Relaxed point defects in GaAlO3 (C2/m)

Each is one defect in a periodic cell, named by the atoms that it adds and removes. Nearby atoms may have rearranged, and its site needn't be the most stable one. Unless it was free, the lattice is the bulk crystal's, which may come from another functional.

Al in place of one O atom (Al21Ga20O59, charge -2, atomic moments summing to 0.5 μB), loosely relaxed in r2SCAN:
100
Lattice="4.5989 -7.3859 5.5426 4.5989 7.3859 5.5426 -2.8069 0 11.0978" pbc="T T T"
Ga 0.301 -0.001 1.556
O 1.18 -0.001 3.238
Al 0.83 -1.521 4.538
Al 0.832 1.516 4.535
O 2.612 -4.407 5.177
O 2.616 -1.481 5.197
O 2.62 1.478 5.194
O 2.615 4.404 5.177
O 0.648 0 5.811
Al 2.496 -2.949 6.495
Al 2.48 -0.002 6.464
Al 2.506 2.95 6.497
O 4.222 -5.767 6.831
O 4.23 5.763 6.833
O 4.316 -2.962 6.868
O 4.328 2.974 6.869
O 4.237 0.003 6.987
Ga 5.453 -4.423 7.211
Ga 5.334 -1.462 7.157
Ga -0.639 -0.002 7.205
Ga 5.336 1.47 7.155
Ga 5.491 4.437 7.218
O 2.095 -1.461 7.607
O 2.097 1.462 7.604
O 2.117 -4.387 7.655
O 2.117 4.384 7.657
O 5.635 -4.373 9.018
O 5.637 -1.434 8.983
O -0.247 -0.002 9.015
O 5.636 1.428 8.982
O 5.62 4.364 9.03
Ga 2.551 -4.453 9.432
Ga 2.488 -1.554 9.354
Ga 2.487 1.546 9.352
Ga 2.552 4.447 9.435
O 3.61 -5.927 9.734
O 3.608 5.923 9.739
O 3.55 -2.955 9.785
O 3.545 2.947 9.788
O 3.35 -0.003 10.005
Al 5.372 -2.917 10.112
Al -0.601 -1.501 10.112
Al -0.604 1.492 10.12
Al 5.367 2.909 10.113
Al 5.38 -0.003 10.158
O 1.214 -1.508 10.726
O 7.243 -0.004 10.742
O 1.215 1.5 10.729
O 1.238 -4.465 10.757
O 1.234 4.457 10.759
O 5.255 -4.434 11.429
O 5.264 -1.496 11.429
O 5.263 1.489 11.429
O 5.253 4.431 11.433
O -0.948 0.003 11.515
Al 2.133 -0.003 11.654
Al 1.01 -3.03 12.085
Al 7.008 -1.54 12.074
Al 7.002 1.535 12.073
Al 1.017 3.019 12.095
O 2.902 -5.938 12.435
O 2.901 5.935 12.435
O 2.789 -3.095 12.485
O 2.796 3.089 12.48
Ga 3.939 -4.445 12.746
Ga 3.938 4.443 12.743
Ga 3.691 -1.412 12.778
Ga 3.691 1.404 12.778
Al 0.051 -0.019 13.122
O 0.65 -4.505 13.231
O 0.124 -1.88 13.229
O 6.86 -0.002 13.181
O 0.654 4.497 13.233
O 0.195 1.842 13.256
O 4.399 -4.443 14.512
O 4.458 -1.484 14.519
O 4.468 1.479 14.516
O 4.409 4.438 14.502
Ga 1.201 -1.279 14.897
Ga 1.2 1.286 14.906
Ga 1.169 -4.352 14.983
Ga 7.143 -0.002 14.99
Ga 1.176 4.351 14.986
O 2.186 -2.851 15.24
O 2.193 2.85 15.233
O 2.184 -5.879 15.283
O 2.188 5.88 15.28
Al 4.013 -2.917 15.601
O 2.392 0.008 15.636
Al 4.129 0 15.644
Al 4.017 2.911 15.594
O 5.868 -0.004 16.333
O 3.816 4.337 16.832
O 3.818 -4.352 16.859
O 3.911 -1.498 17.011
O 3.916 1.493 17.01
Al 5.678 -1.478 17.667
Al 5.679 1.471 17.667
O 5.319 -0.003 18.763
Ga 5.763 -0.001 20.529
